Relaxed structures from a DFT study of interstitial H in amorphous In-Ga-Zn oxide (In:Ga:Zn = 3:2:1)

They can include metastable forms and reference structures, such as a clean host or a free molecule. Learned potentials proposed many of the starting structures, and made any amorphous part.

A periodic cell (Ga24HIn36O102Zn12, charge +1), relaxed in HSE06:
175
Lattice="13.0886 0 0 0 13.0886 0 0 0 13.0886" pbc="T T T"
O 2.784 0.659 0.041
O 5.165 2.935 0.1
O 8.302 9.937 0.062
O 3.003 10.799 0.208
O 3.756 5.364 0.359
Ga 7.571 8.284 0.404
O 10.602 0.353 0.496
In 12.608 7.334 0.535
O 3.223 8.131 0.607
O 10.767 8.296 0.835
O 0.08 1.171 0.938
O 11.644 5.398 1.084
In 7.12 11.521 1.099
O 8.014 4.729 1.24
O 0.466 9.169 1.213
O 5.465 10.298 1.151
Ga 1.822 1.536 1.349
Ga 8.391 2.847 1.319
O 5.608 0.09 1.427
O 10.2 3.097 1.374
Zn 4.658 6.864 1.375
In 3.683 12.269 1.496
In 4.244 3.836 1.726
Zn 11.527 1.797 1.815
O 2.161 3.292 1.816
In 0.697 4.741 1.773
O 10.939 10.839 1.832
O 7.81 7.603 2.136
Zn 2.113 8.395 2.196
Zn 10.17 12.507 2.315
O 5.494 5.43 2.415
O 0.798 6.694 2.466
Ga 7.257 5.846 2.564
O 2.697 0.626 2.674
In 9.857 8.13 2.722
O 8.329 11.972 2.657
In 10.58 4.528 2.779
In 12.621 10.145 2.831
O 7.663 2.209 2.86
Zn 4.967 9.637 2.932
Zn 5.947 1.263 2.996
O 12.484 3.645 3.025
O 4.068 7.947 3.147
O 3.738 11.142 3.303
O 11.312 0.63 3.351
O 4.646 2.712 3.541
O 10.05 6.262 3.585
O 1.241 9.115 3.803
O 0.498 11.752 3.79
O 11.276 9.03 3.976
O 6.308 10.459 4.147
Ga 12.858 0.263 4.201
O 7.403 5.295 4.311
Ga 7.675 12.019 4.383
O 6.033 13.038 4.442
In 3.038 1.544 4.532
O 9.762 3.458 4.506
In 0.782 7.09 4.503
O 0.906 1.711 4.554
Ga 8.399 2.179 4.603
Ga 0.209 3.416 4.639
O 1.22 4.926 4.832
O 8.759 8.297 4.782
In 2.161 10.774 4.752
O 8.798 0.393 4.932
In 5.738 4.116 4.882
O 4.052 5.363 4.901
Ga 4.037 7.249 4.85
Ga 4.822 11.683 4.89
In 8.882 6.267 5.376
O 3.236 12.744 5.44
O 6.817 2.461 5.524
In 6.99 9.082 5.502
O 2.453 7.51 5.748
O 5.613 7.499 5.745
In 10.246 9.564 5.679
O 8.484 10.902 5.725
O 4.03 10.233 5.808
Ga 2.71 4.68 5.933
O 12.311 0.184 6.022
O 2.931 2.869 6.206
O 12.338 3.266 6.197
Ga 10.538 3.632 6.206
O 12.846 7.437 6.219
In 10.236 0.099 6.356
Zn 6.015 0.983 6.519
O 10.425 5.452 6.496
O 1.027 10.471 6.55
O 11.109 11.131 6.661
O 9.624 2.208 6.851
O 6.009 12.153 6.942
O 5.851 4.624 7.019
Ga 12.846 11.672 7.13
Ga 6.096 6.441 7.213
O 7.881 6.816 7.171
In 0.104 1.669 7.305
Ga 11.499 6.791 7.274
In 1.28 8.551 7.266
O 10.366 8.277 7.429
Zn 3.003 12.561 7.389
O 6.77 9.465 7.537
Zn 5.007 10.346 7.472
O 2.488 5.294 7.641
O 4.208 0.981 7.817
In 7.81 11.376 7.78
O 1.11 12.906 7.819
O 9.223 12.914 8.161
O 6.657 1.703 8.384
Ga 6.193 3.545 8.505
Zn 0.79 4.844 8.473
O 11.676 1.173 8.601
In 3.071 2.532 8.605
O 1.028 2.958 8.634
In 8.715 1.888 8.699
O 12.249 5.842 8.657
In 8.259 8.233 8.66
O 5.396 6.959 8.807
O 2.727 8.487 8.782
O 12.877 8.534 8.814
O 3.901 11.293 8.769
H 11.357 4.727 8.964
In 3.365 6.482 9.047
In 11.152 9.632 9.037
O 9.138 10.163 9.002
O 12.253 11.452 9.023
O 7.919 3.862 9.146
O 10.694 3.986 9.206
In 5.344 13.062 9.264
O 4.637 3.694 9.477
O 6.882 11.797 9.626
O 9.343 6.709 9.793
In 10.675 12.677 9.756
Ga 9.209 4.887 9.877
Ga 3.186 9.962 9.873
In 0.878 12.557 9.945
O 2.383 0.876 9.999
O 1.482 5.747 10.206
In 11.645 2.357 10.286
In 12.999 7.131 10.294
O 9.721 1.403 10.499
O 7.397 8.716 10.539
O 1.723 10.79 10.615
In 5.802 7.457 10.922
O 3.998 6.338 10.998
In 7.967 10.739 11.021
O 12.471 0.491 11.085
O 4.915 0.909 11.078
O 10.781 9.034 11.092
O 4.354 9.259 11.129
Ga 9.945 7.449 11.415
O 9.847 11.686 11.411
Ga 3.178 1.424 11.536
O 2.789 3.235 11.476
Zn 1.146 4.18 11.516
O 6.511 5.386 11.502
O 12.373 3.587 11.721
In 4.642 4.33 11.653
O 9.479 4.556 11.742
O 11.537 6.476 11.696
O 0.862 8.087 11.916
Zn 9.13 0.504 12.266
In 2.484 6.709 12.346
O 7.376 12.46 12.374
Ga 11.205 4.775 12.493
In 1.184 10.123 12.546
Ga 7.96 5.279 12.563
O 8.603 7.032 12.589
O 12.58 11.303 12.625
In 6.119 1.123 12.722
Ga 12.277 -0.001 12.872
O 7.966 2.008 12.89
In 10.675 10.27 12.925
O 0.881 5.557 12.976
Ga 4.348 9.482 12.978
O 5.82 7.912 13.064

A periodic cell (Ga24HIn36O102Zn12, charge +1), relaxed in r2SCAN:
175
Lattice="13.0886 0 0 0 13.0886 0 0 0 13.0886" pbc="T T T"
O 5.842 7.884 0.024
O 2.806 0.624 0.098
O 5.116 2.878 0.132
O 8.317 9.914 0.105
O 3.045 10.784 0.174
O 3.809 5.345 0.428
Ga 7.612 8.234 0.41
O 10.623 0.399 0.453
In 12.603 7.349 0.531
O 3.253 8.111 0.65
O 0.098 1.181 0.874
O 10.783 8.351 0.899
O 11.653 5.42 1.008
O 10.205 3.129 1.239
O 8.048 4.711 1.229
O 0.485 9.19 1.217
O 5.453 10.295 1.195
In 7.148 11.49 1.164
Ga 1.817 1.491 1.403
Ga 8.396 2.806 1.361
O 5.643 0.076 1.496
Zn 4.684 6.827 1.45
In 3.727 12.218 1.503
Zn 11.557 1.865 1.678
O 2.168 3.258 1.823
In 4.242 3.784 1.783
In 0.721 4.739 1.791
O 10.999 10.959 1.805
O 7.817 7.554 2.157
Zn 2.115 8.388 2.211
Zn 10.174 12.595 2.288
O 0.79 6.713 2.457
In 10.546 4.6 2.639
O 5.513 5.356 2.581
Ga 7.296 5.792 2.576
O 2.707 0.55 2.692
O 8.382 11.985 2.705
In 9.845 8.151 2.771
In 12.624 10.158 2.82
O 7.657 2.196 2.915
O 12.427 3.704 2.984
Zn 4.956 9.559 2.956
Zn 5.953 1.248 3.072
O 4.056 7.866 3.187
O 11.257 0.794 3.312
O 3.731 11.09 3.313
O 4.597 2.663 3.616
O 10.139 6.272 3.631
O 0.506 11.789 3.714
O 1.256 9.115 3.82
H 10.522 2.358 3.969
O 11.27 9.092 3.996
Ga 12.825 0.291 4.094
O 6.306 10.429 4.115
O 0.82 1.788 4.25
O 9.954 3.131 4.207
O 7.568 5.161 4.301
Ga 7.741 12.043 4.436
In 2.932 1.527 4.526
In 0.727 7.108 4.519
O 6.071 13.006 4.513
Ga 0.075 3.445 4.637
Ga 8.403 2.172 4.745
In 5.742 4.163 4.836
O 8.769 8.305 4.79
In 2.145 10.809 4.762
Ga 4.825 11.653 4.85
O 1.104 4.959 4.86
Ga 3.989 7.148 4.894
O 8.858 0.387 5.033
O 3.93 5.241 4.968
In 8.935 6.277 5.406
O 6.765 2.471 5.522
In 6.963 9.066 5.514
O 3.247 12.746 5.461
O 5.62 7.407 5.701
In 10.244 9.639 5.706
O 2.425 7.425 5.821
O 4.062 10.228 5.824
O 8.42 10.868 5.768
O 12.448 0.218 5.936
Ga 2.548 4.578 5.988
O 2.359 2.716 6.245
O 12.8 7.563 6.222
O 12.344 3.25 6.279
In 10.374 0.305 6.483
O 10.491 5.493 6.522
O 1.016 10.491 6.534
Zn 5.994 1.041 6.56
O 9.47 2.392 6.718
O 11.096 11.244 6.664
Ga 10.709 3.727 7
O 5.83 4.625 6.991
Ga 12.86 11.725 7.107
O 5.962 12.263 7.104
In 0.372 1.698 7.209
Ga 6.106 6.431 7.228
O 7.888 6.833 7.167
Ga 11.512 6.867 7.325
In 1.293 8.583 7.293
Zn 3.059 12.647 7.423
O 10.348 8.343 7.454
Zn 5.004 10.381 7.499
O 6.746 9.484 7.559
O 2.494 5.009 7.773
In 7.811 11.435 7.813
O 1.16 12.902 7.84
O 4.125 1.156 7.903
O 9.182 13.011 8.177
O 11.652 1.15 8.313
O 6.651 1.762 8.418
Ga 6.182 3.597 8.513
Zn 0.691 4.816 8.564
In 8.724 1.997 8.739
O 12.286 5.947 8.687
In 8.277 8.269 8.655
O 5.403 6.943 8.819
O 2.762 8.426 8.795
O 12.915 8.637 8.849
O 3.888 11.306 8.788
O 0.811 2.919 8.917
O 10.566 3.758 8.894
In 2.986 2.624 8.956
O 9.137 10.221 9.029
O 12.261 11.49 9.013
O 7.893 3.98 9.135
In 3.379 6.381 9.07
In 11.158 9.681 9.07
In 5.357 0.017 9.25
O 4.67 3.828 9.529
Ga 9.346 4.904 9.732
O 9.425 6.735 9.732
O 6.878 11.807 9.685
In 10.674 12.725 9.736
Ga 3.232 9.916 9.871
In 11.83 2.397 10.031
In 0.897 12.478 9.956
O 2.387 0.805 10.089
O 1.526 5.749 10.235
In 13.044 7.173 10.286
O 9.812 1.454 10.487
O 7.46 8.689 10.579
O 1.742 10.707 10.599
In 5.835 7.439 10.937
O 12.475 0.526 10.979
O 4.034 6.321 11.043
O 4.946 0.935 11.095
O 10.783 9.06 11.117
O 4.407 9.229 11.136
In 7.984 10.749 11.056
O 2.813 3.19 11.332
Ga 9.966 7.45 11.383
O 9.866 11.721 11.42
Zn 1.162 4.154 11.507
Ga 3.21 1.365 11.609
O 12.39 3.593 11.604
O 9.55 4.557 11.612
O 6.543 5.383 11.551
In 4.696 4.322 11.697
O 11.573 6.511 11.692
O 0.89 8.072 11.953
Zn 9.159 0.572 12.222
Ga 11.248 4.766 12.412
In 2.51 6.688 12.377
O 7.422 12.461 12.44
Ga 8.049 5.223 12.515
In 1.207 10.123 12.548
O 12.611 11.339 12.53
O 8.671 6.993 12.601
Ga 12.279 0.033 12.78
In 6.144 1.091 12.763
O 7.966 2.051 12.878
In 10.691 10.306 12.931
O 0.927 5.492 12.974
Ga 4.384 9.447 12.993

A periodic cell (Ga24HIn36O102Zn12, charge +1), relaxed in HSE06:
175
Lattice="13.0886 0 0 0 13.0886 0 0 0 13.0886" pbc="T T T"
O 5.844 7.889 0.014
O 2.803 0.623 0.129
O 5.115 2.876 0.116
O 8.308 9.917 0.093
O 3.028 10.772 0.203
O 10.617 0.387 0.443
O 3.807 5.335 0.41
Ga 7.609 8.24 0.406
In 12.602 7.351 0.532
O 3.25 8.1 0.646
O 0.091 1.168 0.869
O 10.788 8.347 0.912
O 11.66 5.42 1.003
In 7.135 11.49 1.15
O 8.038 4.712 1.215
O 0.473 9.187 1.216
O 5.456 10.289 1.193
Ga 8.397 2.82 1.342
O 10.206 3.128 1.266
Ga 1.802 1.495 1.418
Zn 4.683 6.824 1.439
O 5.626 0.069 1.479
In 3.71 12.223 1.509
Zn 11.533 1.827 1.665
O 2.172 3.263 1.81
In 4.249 3.783 1.764
In 0.738 4.75 1.799
O 11.031 10.969 1.773
O 7.823 7.552 2.146
Zn 2.107 8.39 2.205
Zn 10.164 12.568 2.288
O 5.519 5.355 2.543
O 0.797 6.713 2.467
In 10.584 4.59 2.649
Ga 7.299 5.791 2.573
O 2.699 0.555 2.699
O 8.362 11.96 2.699
In 9.842 8.124 2.772
In 12.618 10.155 2.822
O 7.652 2.18 2.88
O 12.457 3.751 3.018
Zn 4.956 9.576 2.963
Zn 5.937 1.242 3.06
O 4.068 7.874 3.189
O 11.251 0.775 3.311
O 3.723 11.103 3.317
O 4.597 2.675 3.603
O 10.079 6.243 3.611
O 0.481 11.783 3.742
O 1.246 9.128 3.813
H 10.521 2.34 3.963
O 11.227 9.121 3.974
Ga 12.817 0.296 4.11
O 6.296 10.426 4.147
O 0.812 1.79 4.231
O 9.95 3.105 4.199
O 7.536 5.181 4.307
Ga 7.727 12.021 4.431
In 2.922 1.537 4.519
In 0.771 7.113 4.525
O 6.068 13.001 4.509
Ga 8.392 2.15 4.678
Ga 0.116 3.455 4.661
In 5.744 4.158 4.846
O 8.769 8.288 4.81
In 2.134 10.811 4.764
Ga 4.805 11.668 4.849
O 1.135 4.976 4.867
Ga 4.007 7.166 4.896
O 8.839 0.38 5.029
O 3.965 5.262 4.986
In 8.921 6.266 5.415
O 6.786 2.476 5.5
In 6.979 9.065 5.523
O 3.244 12.771 5.461
O 5.623 7.43 5.725
In 10.241 9.639 5.706
O 2.443 7.477 5.804
O 4.038 10.265 5.831
O 8.422 10.864 5.767
O 12.439 0.255 5.953
Ga 2.577 4.591 5.991
O 2.369 2.739 6.196
O 12.82 7.562 6.209
O 12.374 3.269 6.299
In 10.363 0.303 6.465
Zn 6.059 1.028 6.548
O 10.489 5.491 6.515
O 1.007 10.498 6.534
O 11.1 11.27 6.599
O 9.517 2.374 6.744
Ga 10.731 3.73 7.017
O 5.853 4.623 7.003
Ga 12.848 11.734 7.096
O 5.982 12.27 7.12
In 0.363 1.704 7.245
Ga 6.105 6.431 7.236
O 7.887 6.833 7.181
Ga 11.527 6.865 7.304
In 1.283 8.595 7.292
O 10.377 8.349 7.444
Zn 3.053 12.655 7.428
Zn 5.009 10.389 7.492
O 6.756 9.491 7.554
O 2.497 5.1 7.744
In 7.822 11.425 7.816
O 1.146 12.9 7.85
O 4.105 1.145 7.966
O 9.198 12.999 8.165
O 11.671 1.164 8.352
O 6.661 1.758 8.402
Ga 6.187 3.589 8.521
Zn 0.722 4.821 8.548
In 8.728 1.987 8.721
O 12.315 5.962 8.664
In 8.272 8.268 8.659
O 5.391 6.943 8.821
O 2.747 8.447 8.792
O 3.9 11.302 8.796
O 0.872 2.926 8.905
O 10.584 3.78 8.907
O 12.92 8.639 8.865
In 2.996 2.576 9.046
O 9.145 10.199 9.013
O 12.232 11.482 8.993
O 7.902 3.956 9.145
In 3.368 6.421 9.071
In 11.159 9.662 9.084
In 5.37 0.003 9.25
O 4.684 3.789 9.55
Ga 9.343 4.899 9.736
O 9.412 6.731 9.735
O 6.902 11.814 9.683
In 10.668 12.722 9.731
Ga 3.223 9.929 9.877
In 0.868 12.466 9.956
O 2.345 0.782 10.148
In 11.796 2.388 10.058
O 1.528 5.751 10.241
In 13.055 7.164 10.281
O 9.796 1.446 10.469
O 7.434 8.697 10.561
O 1.736 10.716 10.61
In 5.822 7.444 10.938
O 12.452 0.507 10.983
O 4.024 6.324 11.036
O 4.938 0.89 11.108
O 10.764 9.058 11.12
O 4.388 9.234 11.146
In 7.985 10.743 11.052
O 2.823 3.165 11.339
Ga 9.966 7.442 11.377
O 9.86 11.708 11.403
Zn 1.17 4.151 11.506
Ga 3.212 1.335 11.638
O 12.387 3.598 11.591
O 9.554 4.579 11.619
O 6.536 5.394 11.553
In 4.697 4.327 11.693
O 11.581 6.52 11.684
O 0.886 8.062 11.958
Zn 9.15 0.559 12.215
Ga 11.261 4.782 12.403
In 2.508 6.683 12.377
O 7.415 12.457 12.44
Ga 8.044 5.241 12.511
O 12.61 11.322 12.517
O 8.666 7.006 12.591
In 1.202 10.114 12.551
Ga 12.274 0.011 12.781
In 6.143 1.089 12.76
O 7.96 2.039 12.879
In 10.692 10.295 12.925
O 0.935 5.486 12.982
Ga 4.373 9.447 13

A periodic cell (Ga24HIn36O102Zn12, charge +1), relaxed in r2SCAN:
175
Lattice="13.0886 0 0 0 13.0886 0 0 0 13.0886" pbc="T T T"
O 2.902 0.654 0.138
O 8.301 9.928 0.051
O 3.021 10.809 0.196
O 3.734 5.338 0.321
Ga 7.588 8.255 0.363
O 10.603 0.435 0.469
In 12.573 7.324 0.526
O 3.226 8.128 0.597
O 0.106 1.251 0.791
O 10.767 8.363 0.868
O 11.693 5.406 1.119
In 7.17 11.517 1.108
O 10.304 3.206 1.227
O 8.025 4.714 1.184
O 0.49 9.146 1.22
O 5.442 10.362 1.164
Ga 8.491 2.858 1.28
Zn 4.656 6.867 1.325
Ga 1.813 1.509 1.353
O 5.69 0.111 1.458
In 3.759 12.245 1.515
Zn 11.584 1.859 1.74
In 4.277 3.811 1.672
O 11.127 11.004 1.716
In 0.74 4.724 1.796
O 2.195 3.245 1.868
O 7.785 7.597 2.113
Zn 2.124 8.357 2.22
O 5.487 5.446 2.336
Zn 10.239 12.577 2.297
Ga 7.256 5.824 2.517
O 0.867 6.663 2.523
O 2.553 0.516 2.701
In 9.814 8.155 2.732
O 8.447 11.892 2.655
O 7.947 2.122 2.85
In 10.629 4.513 2.83
In 12.652 10.151 2.829
Zn 4.994 9.617 2.927
Zn 6.184 1.278 3.004
O 12.54 3.591 3.047
O 4.034 7.969 3.15
O 11.41 0.722 3.294
O 3.771 11.147 3.326
O 4.78 2.643 3.372
O 10.089 6.289 3.565
O 1.251 9.085 3.847
O 0.543 11.756 3.789
O 11.217 9.15 3.95
O 6.333 10.447 4.129
Ga 12.903 0.267 4.208
O 7.37 5.265 4.265
In 3.104 1.526 4.404
Ga 7.777 11.98 4.368
O 6.133 13.006 4.457
O 9.907 3.574 4.614
In 0.793 7.037 4.565
Ga 8.626 2.228 4.674
Ga 0.133 3.404 4.724
O 0.94 1.714 4.81
O 4.023 5.386 4.833
Ga 4.006 7.258 4.85
O 8.763 8.28 4.771
In 2.177 10.771 4.76
In 5.669 4.054 4.862
Ga 4.852 11.685 4.877
O 8.873 0.356 4.959
O 1.225 4.856 4.957
In 8.884 6.201 5.324
O 6.921 2.485 5.382
In 6.99 9.055 5.508
O 3.31 12.775 5.48
O 5.582 7.511 5.731
In 10.232 9.571 5.703
O 4.064 10.229 5.806
O 8.441 10.876 5.779
O 3.512 2.876 5.913
Ga 2.796 4.588 5.937
O 2.455 7.421 5.858
O 12.303 0.064 5.979
O 12.787 7.499 6.223
Zn 6.431 0.947 6.338
O 12.323 3.278 6.326
In 10.257 0.148 6.503
O 10.411 5.524 6.536
Ga 10.533 3.688 6.61
O 1.067 10.507 6.583
O 9.427 2.221 6.719
O 11.068 11.069 6.835
O 5.802 4.632 6.973
H 3.886 1.784 7.134
O 7.858 6.842 7.115
O 5.93 12.339 7.087
In 0.119 1.588 7.248
Ga 6.081 6.442 7.179
Ga 12.827 11.646 7.18
Ga 11.462 6.834 7.329
In 1.259 8.569 7.298
Zn 2.919 12.529 7.383
O 10.312 8.309 7.468
Zn 4.951 10.287 7.5
O 6.712 9.482 7.551
O 2.475 4.893 7.741
In 7.754 11.373 7.833
O 1.077 12.896 7.886
O 3.753 1.255 7.971
O 9.079 12.965 8.213
O 6.549 1.758 8.293
O 11.513 1.079 8.363
Zn 0.604 4.811 8.432
Ga 6.109 3.601 8.491
In 8.276 8.218 8.645
In 8.686 2.011 8.72
O 12.21 5.916 8.705
O 3.858 11.335 8.725
O 0.698 2.905 8.829
O 10.429 3.692 8.781
O 5.349 6.926 8.768
O 2.771 8.45 8.76
O 12.887 8.606 8.835
In 3.322 6.372 9.007
In 11.127 9.676 9.027
O 9.093 10.189 9.05
In 5.35 0.041 9.136
O 12.245 11.471 9.086
In 2.787 2.741 9.188
O 7.793 3.941 9.192
O 4.606 3.825 9.527
Ga 9.317 4.854 9.702
O 9.395 6.688 9.732
O 6.782 11.753 9.673
Ga 3.204 9.944 9.849
In 10.623 12.711 9.761
In 11.675 2.443 10.026
In 0.822 12.487 10.044
O 2.29 0.825 10.192
O 1.47 5.715 10.174
In 12.965 7.137 10.288
O 9.716 1.438 10.49
O 7.427 8.671 10.542
O 1.737 10.718 10.603
In 5.777 7.475 10.88
O 12.38 0.58 10.976
O 4.94 0.942 10.992
O 3.974 6.371 10.977
In 7.959 10.731 11.026
O 10.798 9.011 11.08
O 4.393 9.289 11.106
O 2.727 3.208 11.351
Ga 9.959 7.412 11.374
O 9.848 11.692 11.431
Zn 1.054 4.188 11.519
O 6.493 5.442 11.527
Ga 3.246 1.374 11.632
O 12.304 3.599 11.616
In 4.661 4.38 11.64
O 9.51 4.542 11.618
O 11.536 6.455 11.754
O 0.838 8.074 11.917
Zn 9.144 0.57 12.229
In 2.46 6.713 12.323
O 12.643 11.384 12.443
O 7.414 12.487 12.381
Ga 11.167 4.706 12.546
Ga 8.001 5.241 12.478
O 8.644 7.002 12.582
In 1.199 10.113 12.554
In 6.148 1.11 12.687
Ga 12.244 0.064 12.773
O 7.965 2.079 12.846
In 10.72 10.292 12.883
O 0.896 5.516 12.982
Ga 4.367 9.488 12.969
O 5.044 2.856 13.069
O 5.81 7.956 13.051

A periodic cell (Ga24HIn36O102Zn12, charge +1), relaxed in HSE06:
175
Lattice="13.0886 0 0 0 13.0886 0 0 0 13.0886" pbc="T T T"
O 8.284 9.931 0.049
O 2.882 0.646 0.132
O 3.001 10.794 0.217
O 3.738 5.331 0.309
Ga 7.583 8.259 0.367
O 10.602 0.405 0.471
In 12.574 7.33 0.511
O 3.226 8.117 0.597
O 0.1 1.218 0.818
O 10.769 8.347 0.868
O 11.691 5.407 1.096
In 7.148 11.514 1.099
O 8.023 4.717 1.187
O 0.476 9.133 1.22
O 5.434 10.355 1.159
Ga 8.477 2.862 1.288
O 10.286 3.178 1.292
Zn 4.66 6.859 1.317
O 5.663 0.103 1.443
Ga 1.811 1.51 1.354
In 3.739 12.245 1.509
Zn 11.563 1.822 1.746
In 4.28 3.811 1.663
O 11.098 10.958 1.732
O 2.193 3.255 1.827
In 0.75 4.736 1.786
O 7.796 7.593 2.108
Zn 2.116 8.347 2.218
O 5.496 5.438 2.322
Zn 10.225 12.542 2.296
Ga 7.26 5.822 2.522
O 0.878 6.651 2.542
O 8.408 11.899 2.649
O 2.589 0.537 2.69
In 9.823 8.135 2.727
O 7.895 2.127 2.843
In 10.648 4.524 2.818
In 12.642 10.136 2.835
Zn 4.98 9.627 2.928
Zn 6.139 1.268 2.997
O 12.555 3.645 3.056
O 4.042 7.966 3.155
O 11.395 0.687 3.301
O 3.748 11.151 3.321
O 4.766 2.664 3.383
O 10.039 6.268 3.554
O 1.242 9.089 3.84
O 0.52 11.746 3.804
O 11.2 9.136 3.948
O 6.315 10.448 4.143
Ga 12.894 0.267 4.214
O 7.365 5.277 4.274
In 3.099 1.53 4.412
Ga 7.75 11.972 4.364
O 6.112 13.005 4.466
Ga 8.594 2.208 4.634
O 9.9 3.532 4.571
In 0.829 7.032 4.572
O 0.947 1.712 4.731
Ga 0.182 3.405 4.71
O 8.752 8.286 4.78
In 2.16 10.764 4.759
In 5.683 4.059 4.873
O 4.054 5.393 4.863
Ga 4.025 7.262 4.855
Ga 4.821 11.695 4.858
O 8.841 0.355 4.958
O 1.258 4.858 4.973
In 8.862 6.229 5.334
O 6.924 2.493 5.393
In 6.988 9.07 5.513
O 3.301 12.79 5.478
O 5.593 7.524 5.746
In 10.224 9.571 5.697
O 2.469 7.468 5.841
O 4.046 10.264 5.812
O 8.437 10.879 5.769
O 3.485 2.867 5.932
O 12.302 0.12 5.998
Ga 2.822 4.594 5.956
O 12.816 7.473 6.221
O 12.333 3.264 6.286
Zn 6.444 0.949 6.354
Ga 10.538 3.671 6.448
In 10.245 0.133 6.468
O 10.402 5.506 6.504
O 1.045 10.505 6.573
O 9.471 2.21 6.721
O 11.069 11.11 6.745
O 5.824 4.632 6.988
H 3.889 1.782 7.142
O 7.858 6.849 7.132
O 5.958 12.344 7.12
Ga 6.081 6.444 7.192
Ga 12.816 11.659 7.161
In 0.089 1.608 7.295
Ga 11.469 6.811 7.302
In 1.25 8.579 7.293
O 10.346 8.307 7.449
Zn 2.924 12.547 7.393
O 6.726 9.499 7.543
Zn 4.97 10.335 7.492
O 2.507 4.99 7.731
In 7.78 11.374 7.836
O 1.066 12.899 7.88
O 3.789 1.25 7.976
O 9.108 12.965 8.193
O 6.592 1.755 8.304
O 11.535 1.094 8.434
Zn 0.643 4.828 8.428
Ga 6.128 3.591 8.5
In 8.273 8.223 8.647
In 8.734 2.037 8.71
O 12.236 5.93 8.684
O 3.867 11.345 8.739
O 0.785 2.927 8.775
O 5.348 6.938 8.776
O 2.748 8.476 8.763
O 12.9 8.615 8.849
O 10.422 3.676 8.861
In 3.321 6.427 9.012
In 11.136 9.651 9.045
O 9.114 10.168 9.026
In 5.396 0.043 9.148
O 12.218 11.463 9.056
In 2.821 2.713 9.201
O 7.798 3.939 9.207
O 4.629 3.78 9.544
Ga 9.313 4.856 9.72
O 9.385 6.692 9.736
O 6.82 11.754 9.674
In 10.612 12.697 9.757
Ga 3.193 9.967 9.856
In 0.807 12.493 10.018
In 11.621 2.424 10.091
O 2.277 0.821 10.192
O 1.476 5.728 10.184
In 12.984 7.137 10.276
O 9.698 1.403 10.498
O 7.409 8.682 10.525
O 1.728 10.746 10.616
In 5.776 7.477 10.887
O 12.381 0.548 10.997
O 4.936 0.909 11.003
O 3.975 6.37 10.973
In 7.963 10.723 11.029
O 10.782 9.014 11.087
O 4.37 9.289 11.112
O 2.738 3.191 11.35
Ga 9.954 7.413 11.37
O 9.844 11.668 11.42
Zn 1.073 4.192 11.514
O 6.486 5.448 11.545
Ga 3.24 1.353 11.629
O 12.317 3.598 11.621
In 4.665 4.375 11.638
O 9.516 4.568 11.643
O 11.548 6.475 11.731
O 0.844 8.074 11.916
Zn 9.133 0.551 12.241
In 2.467 6.713 12.321
O 7.404 12.482 12.389
Ga 11.192 4.743 12.513
Ga 7.998 5.257 12.489
O 12.625 11.353 12.486
O 8.635 7.016 12.572
In 1.19 10.108 12.556
In 6.144 1.109 12.688
Ga 12.247 0.037 12.788
O 7.957 2.06 12.868
In 10.711 10.281 12.891
O 0.902 5.529 12.982
O 5.811 7.96 13.046
Ga 4.353 9.485 12.971
O 5.053 2.859 13.07
